Trigonal Sr2LiO2I from first principles

Sr2LiO2I was built from Sr2AgO2Br (R-3m; itself a constructed crystal) by replacing Br by I, then replacing Ag by Li.

The geometry is from PBEsol (VASP, 520 eV cutoff) under symmetry constraints. Single-point runs followed with G0W0@r2SCAN (VASP). Values from the machine-learned potential SevenNet-l3i5 and r2SCAN (VASP) follow a separate relaxation.

Computing times, on virtual CPUs of a shared Intel Xeon server
Method | k-points | One run
PBEsol (VASP) | 7×7×7 | 1.7 min on 1 CPU
r2SCAN (VASP) | 7×7×7 | 3.4 min on 2 CPUs
MGGAC (VASP) | 7×7×7 | 8.6 min on 1 CPU
HSEsol (VASP) | 4×4×4 | 1.9 min on 16 CPUs
HSE06 (VASP) | 4×4×4 | 1.8 min on 16 CPUs
G0W0@r2SCAN (VASP) | 4×4×4 | 16 min on 16 CPUs
SevenNet-l3i5 | n/a | under 1 s on 1 CPU
One run is the wall time to compute the 6-atom cell from scratch, at fixed geometry with those k-points, plus any analysis of its bands, orbitals and charges, which differs between methods.

The G0W0@r2SCAN gap is rough, as its basis and k-mesh aren't fully converged. Spin-orbit coupling is left out of the properties listed below, though the crystal holds I. The formation energy's elemental references include the I2 molecule.

Property | Method and value
Band gap (eV) | PBEsol gives 2.23, G0W0@r2SCAN gives 4.31, r2SCAN gives 2.78
Formation energy (eV/atom) | PBEsol gives −2.275, SevenNet-l3i5 gives −2.198, r2SCAN gives −2.435
Volume per atom (Å³) | PBEsol gives 23.13, SevenNet-l3i5 gives 24.47, r2SCAN gives 23.81
Mean static permittivity | PBEsol gives 7.7
Bulk modulus (GPa) | PBEsol gives 49, SevenNet-l3i5 gives 43
Harmonic-mean electron mass (m_e) | PBEsol gives 0.422, r2SCAN gives 0.478
Harmonic-mean hole mass (m_e) | PBEsol gives 0.60, r2SCAN gives 0.67
Long-wavelength refractive index | PBEsol gives 1.93

In PBEsol the gap is nearly direct; the valence edge is mainly I p; the conduction edge is mainly Sr s, O s and O p. evGW@r2SCAN in the program VASP has no result, as its cycles of GW didn't settle.

At 0 K, PBEsol finds no imaginary vibration at the zone centre.

Trigonal, R-3m (No. 166, hexagonal axes), with a = 3.964 Å, c = 30.596 Å
O 6c (0, 0, 0.0583)
I 3b (0, 0, 1/2)
Sr 6c (0, 0, 0.2492)
Li 3a (0, 0, 0)

Sr has 3 I at 3.41 and 3 O at 2.42 Å.